Relaxed structures from a DFT study of these cases:
- bis(ethylcyclopentadienyl)ruthenium adsorbed on a full inhibitor layer of butanethiol (bound by BuSH + OH* → C4H9S* + H2O; 5.6 per nm²) on Cu2O(100) with 5.6 bridging OH per nm² (a model of copper's native oxide)
- the reaction [C4H9S]* + Ru(EtCp)2 → EtCp* + [C4H9S]Ru(EtCp) (Ru(EtCp)2 = bis(ethylcyclopentadienyl)ruthenium) at a full inhibitor layer of butanethiol (bound by BuSH + OH* → C4H9S* + H2O; 5.6 per nm²) on Cu2O(100) with 5.6 bridging OH per nm² (a model of copper's native oxide)
- bis(ethylcyclopentadienyl)ruthenium adsorbed on a full inhibitor layer of butanethiol (bound by BuSH + OH* → C4H9S* + H2O; 5.6 per nm²), less one molecule per cell, on Cu2O(100) with 5.6 bridging OH per nm² (a model of copper's native oxide)
- the reaction [C4H9S]* + Ru(EtCp)2 → EtCp* + [C4H9S]Ru(EtCp) (Ru(EtCp)2 = bis(ethylcyclopentadienyl)ruthenium) at a full inhibitor layer of butanethiol (bound by BuSH + OH* → C4H9S* + H2O; 5.6 per nm²), less one molecule per cell, on Cu2O(100) with 5.6 bridging OH per nm² (a model of copper's native oxide)

They can include metastable forms and reference structures, such as a clean host or a free molecule. Learned potentials proposed many of the starting structures, and made any amorphous part.

A slab (C32Cu64H80O32S8), relaxed in r2SCAN+rVV10 with the first 56 atoms held:
216
Lattice="11.9648 0 0 0 11.9648 0 0 0 27.5" pbc="T T F"
H 2.984 0.804 6.008
H 8.967 0.816 6.012
H 5.975 3.802 6.002
H 11.955 3.81 6.005
H 2.991 6.791 6.003
H 8.97 6.787 6
H 5.982 9.79 6.003
H 11.963 9.783 6.015
O 5.976 2.989 6.521
O 11.957 2.994 6.521
O 2.989 5.976 6.522
O 8.971 5.975 6.521
O 5.98 8.975 6.521
O 11.962 8.967 6.53
O 2.984 11.954 6.526
O 8.966 11.963 6.525
Cu 1.565 0.014 7.71
Cu 4.402 0.014 7.711
Cu 7.549 0.019 7.711
Cu 10.384 0.017 7.71
Cu 1.411 3.013 7.706
Cu 4.558 3.011 7.706
Cu 7.394 3.013 7.707
Cu 10.54 3.014 7.707
Cu 1.57 6.001 7.706
Cu 4.406 5.999 7.708
Cu 7.552 5.999 7.706
Cu 10.388 6.001 7.708
Cu 1.416 8.988 7.714
Cu 4.563 8.997 7.706
Cu 7.397 8.995 7.708
Cu 10.542 8.988 7.713
O 5.975 0.001 8.656
O 2.984 2.989 8.651
O 8.967 2.991 8.653
O 5.98 5.982 8.652
O 11.962 5.983 8.652
O 2.992 8.972 8.655
O 8.968 8.971 8.656
O 11.957 11.963 8.655
Cu 2.983 1.487 9.713
Cu 5.978 1.505 9.71
Cu 8.969 1.488 9.714
Cu 11.959 1.503 9.708
Cu 2.985 4.491 9.708
Cu 5.98 4.481 9.716
Cu 8.97 4.493 9.71
Cu 11.96 4.482 9.714
Cu 2.989 7.469 9.715
Cu 5.978 7.486 9.708
Cu 8.969 7.469 9.718
Cu 11.961 7.485 9.71
Cu 2.986 10.476 9.71
Cu 5.977 10.463 9.717
Cu 8.969 10.476 9.71
Cu 11.958 10.46 9.715
O 5.995 2.991 10.793
O 11.961 2.99 10.788
O 2.994 5.977 10.791
O 8.981 5.978 10.793
O 0.008 8.97 10.794
O 5.981 8.97 10.791
O 2.997 11.962 10.792
O 8.974 11.963 10.792
Cu 1.496 2.979 11.845
Cu 7.5 0.001 11.884
Cu 4.514 2.986 11.874
Cu 7.489 2.989 11.861
Cu 10.491 2.991 11.885
Cu 1.519 5.982 11.881
Cu 4.491 5.973 11.854
Cu 7.502 5.975 11.879
Cu 10.478 5.978 11.858
Cu 1.503 8.975 11.859
Cu 4.508 8.973 11.886
Cu 7.477 8.967 11.852
Cu 10.492 8.971 11.877
Cu 1.519 11.961 11.88
Cu 4.493 11.963 11.855
Cu 10.47 11.958 11.856
O 5.987 0.002 12.913
O 2.995 2.97 12.894
O 8.982 2.991 12.921
O 0.008 5.984 12.914
O 5.987 5.971 12.907
O 2.997 8.987 12.917
O 8.976 8.968 12.902
O 0.004 11.959 12.906
Cu 3.173 1.405 13.892
Cu 9.142 1.407 13.893
Cu 0.188 1.551 13.914
Cu 6.169 1.557 13.926
Cu 0.184 4.401 13.886
Cu 6.167 4.397 13.891
Cu 3.149 4.522 13.913
Cu 9.167 4.555 13.92
Cu 3.15 7.401 13.886
Cu 9.156 7.397 13.89
Cu 0.188 7.543 13.921
Cu 6.162 7.532 13.911
Cu 0.181 10.389 13.896
Cu 6.144 10.386 13.89
Cu 3.184 10.545 13.925
Cu 9.15 10.522 13.916
S 3.671 0.013 15.426
S 0.67 2.99 15.408
S 6.655 2.996 15.42
S 3.615 5.973 15.399
S 9.652 5.996 15.415
S 0.668 8.981 15.419
S 6.631 8.972 15.408
S 9.62 11.959 15.415
H 4.363 2.795 16.182
H 10.339 2.776 16.157
H 1.325 5.761 16.172
H 7.361 5.778 16.174
H 4.336 8.743 16.158
H 10.34 8.771 16.179
H 7.324 11.744 16.166
H 1.378 11.76 16.182
C 8.262 0.049 16.659
C 2.315 0.071 16.673
C 11.275 3.047 16.652
C 5.303 3.067 16.67
C 2.267 6.034 16.655
C 8.298 6.053 16.664
C 5.273 9.016 16.653
C 11.278 9.045 16.668
H 2.236 1.116 16.98
H 8.185 1.092 16.972
H 5.23 4.113 16.974
H 11.198 4.091 16.962
H 2.193 7.079 16.961
H 8.219 7.098 16.971
H 5.191 10.057 16.969
H 11.202 10.091 16.973
H 5.624 1.123 17.513
H 11.597 1.098 17.485
H 2.607 4.09 17.492
H 8.625 4.108 17.503
H 5.601 7.064 17.476
H 11.611 7.103 17.51
H 2.639 10.09 17.512
H 8.588 10.064 17.488
C 11.567 2.137 17.83
C 2.575 5.13 17.834
C 8.6 5.149 17.843
C 5.571 8.101 17.826
C 8.555 11.102 17.835
C 5.597 2.164 17.852
C 11.576 8.143 17.85
C 2.614 11.131 17.852
H 0.597 2.368 18.229
H 6.594 2.394 18.247
H 3.573 5.367 18.221
H 9.599 5.38 18.232
H 6.567 8.332 18.221
H 0.606 8.381 18.247
H 9.55 11.334 18.235
H 3.614 11.36 18.241
H 9.538 2.055 18.536
H 3.545 8.017 18.542
H 6.526 11.015 18.539
H 3.569 2.099 18.56
H 0.554 5.037 18.561
H 6.577 5.074 18.567
H 9.549 8.052 18.558
H 0.593 11.053 18.578
C 10.53 2.292 18.938
C 4.54 8.249 18.94
C 7.518 11.251 18.943
C 4.564 2.325 18.962
C 1.548 5.284 18.951
C 7.574 5.309 18.959
C 10.54 8.296 18.959
C 1.589 11.292 18.969
H 10.488 3.342 19.245
H 1.499 6.337 19.249
H 7.474 0.336 19.253
H 1.549 0.38 19.268
H 4.53 3.376 19.269
H 7.536 6.361 19.262
H 4.501 9.298 19.254
H 10.49 9.348 19.26
H 4.862 0.393 19.909
H 10.847 0.363 19.888
H 1.884 3.367 19.919
H 7.89 3.383 19.915
H 4.855 6.313 19.878
H 10.86 6.373 19.919
H 7.837 9.32 19.887
H 1.91 9.37 19.93
C 10.812 1.422 20.155
C 4.835 1.452 20.179
C 1.845 4.429 20.175
C 7.862 4.444 20.179
C 4.826 7.371 20.151
C 10.825 7.434 20.18
C 1.882 10.431 20.189
C 7.797 10.377 20.159
H 5.798 1.698 20.632
H 11.775 1.677 20.606
H 2.81 4.695 20.616
H 8.828 4.697 20.622
H 5.793 7.62 20.597
H 11.789 7.693 20.627
H 8.757 10.635 20.614
H 2.85 10.687 20.627
H 10.041 1.549 20.919
H 4.064 1.583 20.941
H 1.079 4.559 20.944
H 7.097 4.577 20.947
H 4.062 7.498 20.921
H 10.057 7.565 20.945
H 7.023 10.498 20.92
H 1.121 10.567 20.962

A slab (C42Cu64H90O33RuS7), relaxed in r2SCAN+rVV10 with the first 56 atoms held:
237
Lattice="11.9648 0 0 0 11.9648 0 0 0 32.5" pbc="T T F"
H 2.984 0.804 6.008
H 8.967 0.816 6.012
H 5.975 3.802 6.002
H 11.955 3.81 6.005
H 2.991 6.791 6.003
H 8.97 6.787 6
H 5.982 9.79 6.003
H 11.963 9.783 6.015
O 5.976 2.989 6.521
O 11.957 2.994 6.521
O 2.989 5.976 6.522
O 8.971 5.975 6.521
O 5.98 8.975 6.521
O 11.962 8.967 6.53
O 2.984 11.954 6.526
O 8.966 11.963 6.525
Cu 1.565 0.014 7.71
Cu 4.402 0.014 7.711
Cu 7.549 0.019 7.712
Cu 10.384 0.017 7.71
Cu 1.411 3.013 7.706
Cu 4.558 3.011 7.706
Cu 7.394 3.013 7.707
Cu 10.54 3.014 7.707
Cu 1.57 6.001 7.707
Cu 4.406 5.999 7.708
Cu 7.552 5.999 7.706
Cu 10.388 6.001 7.708
Cu 1.416 8.988 7.714
Cu 4.563 8.997 7.707
Cu 7.397 8.995 7.708
Cu 10.542 8.988 7.713
O 5.975 0.001 8.656
O 2.984 2.989 8.651
O 8.967 2.991 8.653
O 5.98 5.982 8.652
O 11.962 5.983 8.652
O 2.992 8.972 8.655
O 8.968 8.971 8.656
O 11.957 11.963 8.655
Cu 2.983 1.487 9.713
Cu 5.978 1.505 9.71
Cu 8.969 1.488 9.714
Cu 11.959 1.503 9.708
Cu 2.985 4.491 9.708
Cu 5.98 4.481 9.716
Cu 8.97 4.493 9.71
Cu 11.96 4.482 9.714
Cu 2.989 7.469 9.715
Cu 5.978 7.486 9.708
Cu 8.969 7.469 9.718
Cu 11.961 7.485 9.71
Cu 2.986 10.476 9.71
Cu 5.977 10.463 9.717
Cu 8.969 10.476 9.71
Cu 11.958 10.46 9.715
O 0.002 2.99 10.785
O 5.904 2.99 10.78
O 3.015 5.978 10.793
O 8.983 5.979 10.792
O 0.033 8.97 10.798
O 5.975 8.969 10.798
O 2.993 11.961 10.796
O 8.99 11.962 10.787
Cu 7.411 2.993 11.819
Cu 10.463 2.994 11.831
Cu 10.489 5.978 11.844
Cu 1.522 0.017 11.891
Cu 10.486 0.011 11.85
Cu 1.471 2.973 11.878
Cu 4.428 2.971 11.875
Cu 1.54 5.973 11.885
Cu 4.505 5.98 11.869
Cu 7.509 5.983 11.886
Cu 1.524 8.983 11.879
Cu 4.514 8.977 11.917
Cu 7.481 8.962 11.856
Cu 10.512 8.971 11.88
Cu 4.483 11.938 11.869
Cu 7.511 11.941 11.869
O 8.929 3.002 12.83
O 0.006 0.047 12.917
O 0.019 5.966 12.902
O 6.005 5.988 12.927
O 8.99 8.974 12.901
O 6.001 11.91 12.899
O 2.944 2.95 12.954
O 3.006 9 12.962
Cu 6.001 1.531 13.823
Cu 9.135 1.453 13.824
Cu 5.973 4.385 13.829
Cu 9.188 4.546 13.823
Cu 3.129 1.375 13.948
Cu 0.151 4.41 13.922
Cu 3.121 4.534 13.929
Cu 3.199 7.396 13.904
Cu 9.122 7.398 13.889
Cu 0.175 7.533 13.894
Cu 6.111 7.582 13.905
Cu 0.182 10.428 13.876
Cu 6.156 10.36 13.921
Cu 9.091 10.554 13.89
Cu 0.135 1.59 13.958
Cu 3.176 10.561 13.982
O 6.031 2.952 15.004
S 9.543 0.062 15.367
S 9.493 5.936 15.399
S 3.645 5.959 15.425
S 0.595 8.991 15.386
S 3.621 0.019 15.523
H 5.205 2.931 15.506
S 0.602 3.016 15.471
S 6.624 8.962 15.456
H 7.105 5.955 15.777
H 10.22 8.845 16.006
H 7.222 11.898 16.086
H 10.26 2.868 16.197
H 1.352 5.881 16.199
H 4.328 8.78 16.218
H 1.303 11.787 16.207
H 7.891 3.67 16.437
C 7.971 5.809 16.428
C 8.163 0.184 16.585
C 11.142 9.045 16.56
C 2.233 0.037 16.74
C 11.201 3.088 16.707
C 2.309 6.086 16.684
C 5.273 9.025 16.71
H 8.116 1.232 16.89
H 11.09 10.073 16.925
H 2.3 7.131 17.006
H 5.216 10.064 17.039
H 2.177 1.064 17.108
H 11.159 4.124 17.052
H 8.003 6.654 17.119
C 7.859 4.49 17.164
H 5.728 4.682 17.256
H 11.345 7.041 17.264
H 8.418 10.195 17.417
H 11.429 1.102 17.484
H 2.43 4.114 17.525
H 5.492 7.052 17.517
H 2.519 10.005 17.468
C 11.325 8.05 17.686
H 6.208 2.287 17.757
H 8.707 4.36 17.845
C 8.43 11.233 17.765
C 11.445 2.131 17.859
C 6.546 4.418 17.937
C 2.542 5.153 17.859
C 5.558 8.087 17.869
C 2.464 11.021 17.873
H 3.57 5.261 18.225
H 9.24 8.142 18.192
H 0.327 8.212 18.175
H 6.587 8.235 18.218
H 9.438 11.425 18.152
H 0.484 2.299 18.267
H 0.396 10.874 18.449
H 3.428 11.231 18.351
C 6.281 3.048 18.54
H 6.407 11.247 18.486
H 9.412 2.114 18.559
H 0.542 5.445 18.595
H 6.547 5.183 18.723
H 3.567 8.189 18.678
C 10.204 8.154 18.715
C 1.358 11.105 18.922
C 7.414 11.421 18.885
C 10.411 2.297 18.969
C 1.563 5.458 18.99
C 4.597 8.304 19.034
H 5.355 3.033 19.118
H 7.435 0.501 19.213
H 7.086 2.754 19.221
H 10.261 9.127 19.216
H 1.282 0.171 19.278
H 10.413 3.341 19.309
H 10.127 6.06 19.258
H 1.736 6.485 19.337
H 4.679 9.341 19.383
H 3.283 2.084 19.639
C 10.238 7.034 19.744
H 10.662 0.327 19.85
H 1.631 9.135 19.803
H 7.643 9.458 19.788
H 1.369 3.489 19.863
H 4.696 6.312 19.891
H 5.354 0.435 20.1
C 1.583 10.183 20.113
C 7.666 10.51 20.08
C 10.655 1.376 20.157
C 1.67 4.496 20.161
C 4.843 7.352 20.196
H 11.186 7.025 20.288
C 3.44 1.499 20.532
H 2.693 4.428 20.539
H 9.432 7.136 20.476
H 8.647 10.708 20.519
H 11.622 1.582 20.622
H 5.867 7.443 20.572
H 2.521 10.426 20.618
C 4.533 0.616 20.774
H 0.775 10.278 20.843
H 9.883 1.497 20.92
H 6.916 10.657 20.86
H 5.987 4.403 21.005
H 1.024 4.799 20.99
H 4.164 7.554 21.027
C 2.587 1.461 21.678
H 1.672 2.019 21.808
C 5.75 3.992 21.974
C 4.353 0.033 22.066
Ru 4.546 2.192 22.286
H 7.445 2.58 22.356
H 3.84 5.027 22.498
H 5.016 11.288 22.535
C 3.141 0.549 22.632
C 6.521 3.029 22.688
C 4.611 4.322 22.768
H 1.758 11.345 23.729
C 2.511 0.153 23.929
C 5.854 2.767 23.924
H 1.91 3.455 23.939
C 4.666 3.565 23.982
H 1.961 1.01 24.33
H 2.312 5.119 24.357
H 3.967 10.67 24.638
H 6.191 2.089 24.695
C 2.307 4.094 24.731
C 3.497 11.599 24.968
H 4.29 0.363 25.144
C 3.708 3.643 25.13
H 3.66 2.665 25.617
H 1.628 4.057 25.583
H 4.11 4.335 25.88
H 2.996 11.396 25.915

A slab (C42Cu64H90O33RuS7), relaxed in r2SCAN+rVV10 with the first 56 atoms held:
237
Lattice="11.9648 0 0 0 11.9648 0 0 0 32.5" pbc="T T F"
H 2.984 0.804 6.008
H 8.967 0.816 6.012
H 5.975 3.802 6.002
H 11.955 3.81 6.005
H 2.991 6.791 6.003
H 8.97 6.787 6
H 5.982 9.79 6.003
H 11.963 9.783 6.015
O 5.976 2.989 6.521
O 11.957 2.994 6.521
O 2.989 5.976 6.522
O 8.971 5.975 6.521
O 5.98 8.975 6.521
O 11.962 8.967 6.53
O 2.984 11.954 6.526
O 8.966 11.963 6.525
Cu 1.565 0.014 7.71
Cu 4.402 0.014 7.711
Cu 7.549 0.019 7.711
Cu 10.384 0.017 7.71
Cu 1.411 3.013 7.706
Cu 4.558 3.011 7.706
Cu 7.394 3.013 7.707
Cu 10.54 3.014 7.707
Cu 1.57 6.001 7.707
Cu 4.406 5.999 7.708
Cu 7.552 5.999 7.706
Cu 10.388 6.001 7.708
Cu 1.416 8.988 7.714
Cu 4.563 8.997 7.707
Cu 7.397 8.995 7.708
Cu 10.542 8.988 7.713
O 5.975 0.001 8.656
O 2.984 2.989 8.651
O 8.967 2.991 8.653
O 5.98 5.982 8.652
O 11.962 5.983 8.652
O 2.992 8.972 8.655
O 8.968 8.971 8.656
O 11.957 11.963 8.655
Cu 2.983 1.487 9.713
Cu 5.978 1.505 9.71
Cu 8.969 1.488 9.714
Cu 11.959 1.503 9.708
Cu 2.985 4.491 9.708
Cu 5.98 4.481 9.716
Cu 8.97 4.493 9.71
Cu 11.96 4.482 9.714
Cu 2.989 7.469 9.715
Cu 5.978 7.486 9.708
Cu 8.969 7.469 9.718
Cu 11.961 7.485 9.71
Cu 2.986 10.476 9.71
Cu 5.977 10.463 9.717
Cu 8.969 10.476 9.71
Cu 11.958 10.46 9.715
O 5.91 2.99 10.78
O 11.963 2.991 10.784
O 3.004 5.978 10.793
O 8.993 5.978 10.791
O 0.023 8.97 10.8
O 5.997 8.969 10.799
O 2.992 11.962 10.794
O 9.005 11.962 10.787
Cu 7.419 2.986 11.817
Cu 10.464 2.991 11.838
Cu 1.527 0.005 11.898
Cu 1.469 2.984 11.876
Cu 4.426 2.981 11.866
Cu 1.534 5.991 11.893
Cu 4.498 5.992 11.863
Cu 7.516 5.986 11.88
Cu 10.491 5.991 11.853
Cu 1.517 8.984 11.876
Cu 4.524 8.976 11.904
Cu 7.504 8.962 11.861
Cu 10.512 8.973 11.895
Cu 4.489 11.934 11.855
Cu 7.524 11.937 11.864
Cu 10.494 11.962 11.859
O 8.931 2.984 12.837
O 0.014 0.017 12.928
O 2.944 2.972 12.948
O 0.017 6.006 12.916
O 6.005 6.007 12.911
O 3.01 9 12.942
O 9.001 8.972 12.929
O 6.008 11.898 12.884
Cu 9.152 1.436 13.835
Cu 5.995 1.524 13.795
Cu 5.967 4.4 13.802
Cu 9.196 4.53 13.827
Cu 3.141 1.383 13.919
Cu 0.152 1.574 13.944
Cu 0.121 4.424 13.901
Cu 3.132 4.557 13.922
Cu 3.176 7.404 13.9
Cu 9.125 7.389 13.916
Cu 0.177 7.56 13.928
Cu 6.169 7.585 13.899
Cu 0.189 10.418 13.919
Cu 6.19 10.356 13.913
Cu 9.092 10.558 13.919
Cu 3.191 10.56 13.959
O 6.005 2.957 14.961
S 9.549 0.064 15.402
S 0.604 3.026 15.435
S 9.502 5.91 15.413
S 3.637 5.983 15.428
S 0.586 8.996 15.448
S 6.68 8.965 15.446
S 3.675 0.022 15.478
H 5.173 2.938 15.455
H 7.121 5.978 15.794
H 10.199 8.872 16.025
H 7.217 11.94 16.09
H 10.295 2.738 16.234
H 1.349 5.8 16.198
H 4.39 8.708 16.2
H 1.377 11.806 16.224
H 7.827 3.643 16.375
C 7.98 5.778 16.442
C 8.153 0.226 16.599
C 11.112 9.047 16.601
C 2.323 0.045 16.732
C 11.229 3.058 16.702
C 2.291 6.074 16.681
C 5.32 9.008 16.689
H 8.114 1.28 16.884
H 11.115 4.104 16.997
H 2.22 7.123 16.978
H 5.217 10.052 16.986
H 11.067 10.068 16.987
H 2.288 1.068 17.111
C 7.807 4.437 17.129
H 5.692 4.757 17.153
H 8.035 6.594 17.165
H 11.308 7.026 17.269
H 2.605 10.002 17.431
H 2.657 4.14 17.541
H 5.634 7.071 17.545
H 8.444 10.259 17.479
H 11.596 1.132 17.567
H 6.077 2.292 17.567
C 11.252 8.026 17.711
H 8.63 4.248 17.829
C 2.577 11.014 17.848
C 8.383 11.302 17.807
C 11.604 2.182 17.882
C 6.461 4.406 17.851
C 2.575 5.182 17.876
C 5.643 8.115 17.871
H 9.145 8.145 18.096
H 0.669 2.408 18.184
H 6.661 8.327 18.223
H 3.541 5.451 18.319
H 0.225 8.19 18.252
H 3.561 11.207 18.293
H 9.353 11.549 18.26
C 6.071 3.033 18.371
H 6.32 11.169 18.412
H 0.517 5.015 18.467
H 0.52 10.957 18.465
H 6.474 5.125 18.679
H 3.648 8.092 18.674
C 10.072 8.092 18.679
H 9.657 2.127 18.819
H 5.068 3.046 18.805
C 1.47 5.307 18.921
C 1.503 11.105 18.928
C 7.282 11.456 18.851
C 4.664 8.307 19.023
H 7.182 0.551 19.104
C 10.691 2.375 19.088
H 9.927 5.965 19.058
H 6.757 2.694 19.151
H 1.357 6.361 19.199
H 1.493 0.156 19.335
H 10.12 9.026 19.25
H 4.664 9.36 19.324
H 10.685 3.435 19.37
C 10.007 6.899 19.623
H 1.672 9.077 19.692
H 1.946 3.441 19.923
H 7.631 9.58 19.888
H 4.942 6.372 19.973
H 11.05 0.469 20.066
C 1.682 10.105 20.062
C 7.544 10.646 20.113
C 1.726 4.484 20.174
H 10.904 6.83 20.245
C 4.987 7.434 20.228
C 11.134 1.538 20.281
H 3.747 1.6 20.329
H 9.141 6.962 20.288
H 8.219 4.079 20.384
H 0.215 1.741 20.528
H 5.432 1.148 20.581
H 5.996 7.639 20.601
H 2.634 10.253 20.578
H 8.479 10.956 20.59
H 2.577 4.875 20.734
H 4.158 11.89 20.683
H 0.861 4.487 20.841
H 0.885 10.202 20.803
H 6.74 10.77 20.843
C 4.411 0.961 20.916
H 7.807 1.453 20.916
H 4.572 3.84 20.967
H 4.284 7.61 21.045
H 10.535 1.755 21.164
C 8.34 3.592 21.34
C 8.114 2.209 21.623
C 4.77 3.788 22.026
C 4.273 1.233 22.408
H 5.297 5.905 22.542
H 9.941 11.682 22.534
C 8.763 4.219 22.551
H 3.225 1.098 22.705
H 9.009 5.264 22.67
C 4.714 2.602 22.829
Ru 6.752 3.396 22.819
C 5.159 4.883 22.86
H 4.844 0.493 22.977
C 8.39 1.973 23.008
H 7.557 0.038 23.263
C 8.795 3.224 23.575
C 9.689 11.868 23.58
C 8.356 0.647 23.696
H 10.501 0.49 24.014
H 9.649 10.907 24.096
C 5.084 2.979 24.16
C 5.355 4.38 24.181
H 9.071 3.384 24.607
H 8.104 0.793 24.75
H 5.144 2.306 25.004
H 5.661 4.956 25.041

A slab (C42Cu64H90O33RuS7), relaxed in r2SCAN+rVV10 with the first 56 atoms held:
237
Lattice="11.9648 0 0 0 11.9648 0 0 0 32.5" pbc="T T F"
H 2.984 0.804 6.008
H 8.967 0.816 6.012
H 5.975 3.802 6.002
H 11.955 3.81 6.005
H 2.991 6.791 6.003
H 8.97 6.787 6
H 5.982 9.79 6.003
H 11.963 9.783 6.015
O 5.976 2.989 6.521
O 11.957 2.994 6.521
O 2.989 5.976 6.522
O 8.971 5.975 6.521
O 5.98 8.975 6.521
O 11.962 8.967 6.53
O 2.984 11.954 6.526
O 8.966 11.963 6.525
Cu 1.565 0.014 7.71
Cu 4.402 0.014 7.711
Cu 7.549 0.019 7.712
Cu 10.384 0.017 7.71
Cu 1.411 3.013 7.706
Cu 4.558 3.011 7.706
Cu 7.394 3.013 7.707
Cu 10.54 3.014 7.707
Cu 1.57 6.001 7.707
Cu 4.406 5.999 7.708
Cu 7.552 5.999 7.706
Cu 10.388 6.001 7.708
Cu 1.416 8.988 7.714
Cu 4.563 8.997 7.707
Cu 7.397 8.995 7.708
Cu 10.542 8.988 7.713
O 5.975 0.001 8.656
O 2.984 2.989 8.651
O 8.967 2.991 8.653
O 5.98 5.982 8.652
O 11.962 5.983 8.652
O 2.992 8.972 8.655
O 8.968 8.971 8.656
O 11.957 11.963 8.655
Cu 2.983 1.487 9.713
Cu 5.978 1.505 9.71
Cu 8.969 1.488 9.714
Cu 11.959 1.503 9.708
Cu 2.985 4.491 9.708
Cu 5.98 4.481 9.716
Cu 8.97 4.493 9.71
Cu 11.96 4.482 9.714
Cu 2.989 7.469 9.715
Cu 5.978 7.486 9.708
Cu 8.969 7.469 9.718
Cu 11.961 7.485 9.71
Cu 2.986 10.476 9.71
Cu 5.977 10.463 9.717
Cu 8.969 10.476 9.71
Cu 11.958 10.46 9.715
O 0.081 2.99 10.783
O 5.885 2.991 10.775
O 3.004 5.977 10.795
O 8.981 5.98 10.791
O 0.014 8.97 10.799
O 5.968 8.969 10.801
O 3.007 11.96 10.796
O 8.964 11.962 10.788
Cu 10.468 0.025 11.84
Cu 7.417 2.979 11.77
Cu 10.517 2.978 11.789
Cu 10.493 5.957 11.835
Cu 1.523 0.014 11.872
Cu 1.541 2.975 11.896
Cu 4.444 2.979 11.908
Cu 1.532 5.963 11.891
Cu 4.485 5.987 11.882
Cu 7.499 5.998 11.876
Cu 1.498 8.959 11.887
Cu 4.496 8.956 11.906
Cu 7.474 8.99 11.861
Cu 10.496 8.999 11.889
Cu 4.486 11.928 11.884
Cu 7.49 11.939 11.882
O 8.958 2.963 12.739
O 0.002 0.062 12.887
O 0.011 5.926 12.909
O 5.994 6.01 12.925
O 8.976 9.051 12.915
O 5.989 11.897 12.934
O 2.99 2.966 13.016
O 2.989 8.939 12.957
Cu 6.082 1.537 13.827
Cu 9.073 1.455 13.808
Cu 6.081 4.411 13.825
Cu 9.146 4.481 13.773
Cu 9.073 7.431 13.841
Cu 0.226 1.576 13.944
Cu 0.236 4.368 13.912
Cu 3.208 7.364 13.938
Cu 0.03 7.516 13.88
Cu 6.193 7.56 13.946
Cu 0.078 10.448 13.862
Cu 9.047 10.643 13.903
Cu 3.202 1.377 13.98
Cu 3.133 4.553 14
Cu 6.169 10.342 13.954
Cu 3.236 10.481 13.976
O 6.241 2.976 14.982
S 9.51 5.918 15.278
S 9.462 0.141 15.416
S 0.392 8.991 15.369
S 0.75 2.98 15.453
S 3.6 5.979 15.521
S 6.704 8.951 15.483
S 3.683 11.914 15.494
H 5.479 2.982 15.576
H 7.183 5.688 15.931
H 9.998 8.896 15.955
H 7.128 11.94 16.098
H 10.424 2.864 16.216
H 1.257 5.916 16.15
H 1.359 11.815 16.176
H 4.425 8.727 16.274
C 8.124 5.785 16.481
C 10.918 9.083 16.516
C 8.051 0.283 16.599
C 11.374 3.069 16.713
C 2.18 6.151 16.688
C 2.303 11.913 16.718
H 8.368 3.691 16.84
C 5.373 8.981 16.756
H 7.961 1.343 16.851
H 10.884 10.117 16.867
H 8.103 6.734 17.02
H 2.141 7.211 16.954
H 11.359 4.107 17.053
H 5.307 10.016 17.096
H 2.325 0.937 17.183
H 11.005 7.087 17.278
H 2.408 9.842 17.267
H 5.539 4.644 17.351
C 8.37 4.621 17.421
H 11.582 1.084 17.492
H 5.695 7.007 17.53
H 8.344 10.347 17.53
H 2.237 4.23 17.645
H 6.097 3 17.691
C 11.075 8.109 17.665
H 9.373 4.728 17.843
C 2.46 10.82 17.757
C 8.334 11.401 17.825
C 11.615 2.114 17.866
C 2.329 5.285 17.928
C 5.679 8.036 17.904
C 5.993 4.004 18.114
H 0.109 8.215 18.095
H 3.446 10.898 18.224
H 9.341 11.631 18.195
H 0.659 2.266 18.271
H 6.681 8.248 18.299
H 9.031 8.302 18.303
H 3.33 5.416 18.355
H 0.397 10.845 18.364
H 0.282 5.609 18.507
H 9.585 2.108 18.589
C 7.355 4.522 18.555
H 3.656 7.962 18.627
H 6.326 11.347 18.591
H 4.89 1.145 18.765
C 10.03 8.333 18.752
C 1.385 10.923 18.835
C 7.327 11.622 18.946
C 10.592 2.286 18.986
H 5.306 3.933 18.958
H 7.253 5.503 19.035
C 1.275 5.668 18.966
C 4.657 8.157 19.028
H 7.275 0.726 19.189
H 1.417 6.723 19.226
H 10.145 9.346 19.155
H 10.602 3.328 19.331
H 7.76 3.851 19.32
H 1.431 11.918 19.29
H 4.638 9.192 19.389
H 3.194 3.084 19.499
H 9.971 6.3 19.511
H 1.509 8.859 19.496
C 4.282 1.145 19.656
H 10.83 0.311 19.856
H 4.934 6.172 19.859
C 10.117 7.318 19.883
C 1.521 9.865 19.92
C 3.377 2.173 20.044
H 1.062 3.79 20.031
H 7.628 9.754 20.014
C 10.86 1.359 20.165
C 1.291 4.837 20.239
C 4.937 7.214 20.19
C 7.663 10.83 20.203
H 11.095 7.355 20.368
H 2.463 9.979 20.459
C 4.222 0.114 20.641
H 11.852 1.542 20.586
H 5.917 7.417 20.635
H 9.357 7.504 20.646
H 0.706 9.93 20.646
H 8.671 11.068 20.554
H 4.786 11.16 20.626
H 2.267 4.875 20.73
H 0.545 5.201 20.949
H 10.127 1.496 20.963
H 7.759 2.274 20.982
H 4.186 7.314 20.977
H 6.968 11.059 21.013
H 6.26 4.517 21.141
C 2.759 1.777 21.271
C 3.274 0.495 21.646
Ru 4.904 1.947 21.598
C 7.019 2.495 21.736
H 2.024 2.344 21.824
C 6.226 3.679 21.82
H 3.899 9.793 22.403
H 1.87 11.204 22.619
C 6.672 1.657 22.84
C 2.85 11.648 22.83
C 5.393 3.568 22.973
H 7.106 0.693 23.065
C 3.834 10.544 23.194
H 4.68 4.304 23.314
H 4.836 10.952 23.345
C 5.66 2.314 23.612
H 2.702 0.352 23.684
H 3.528 10.032 24.108
H 5.006 0.756 24.903
C 5.078 1.847 24.905
H 4.057 2.228 24.998
H 6.928 1.911 26.041
C 5.912 2.305 26.104
H 5.981 3.394 26.134
H 5.472 1.964 27.042
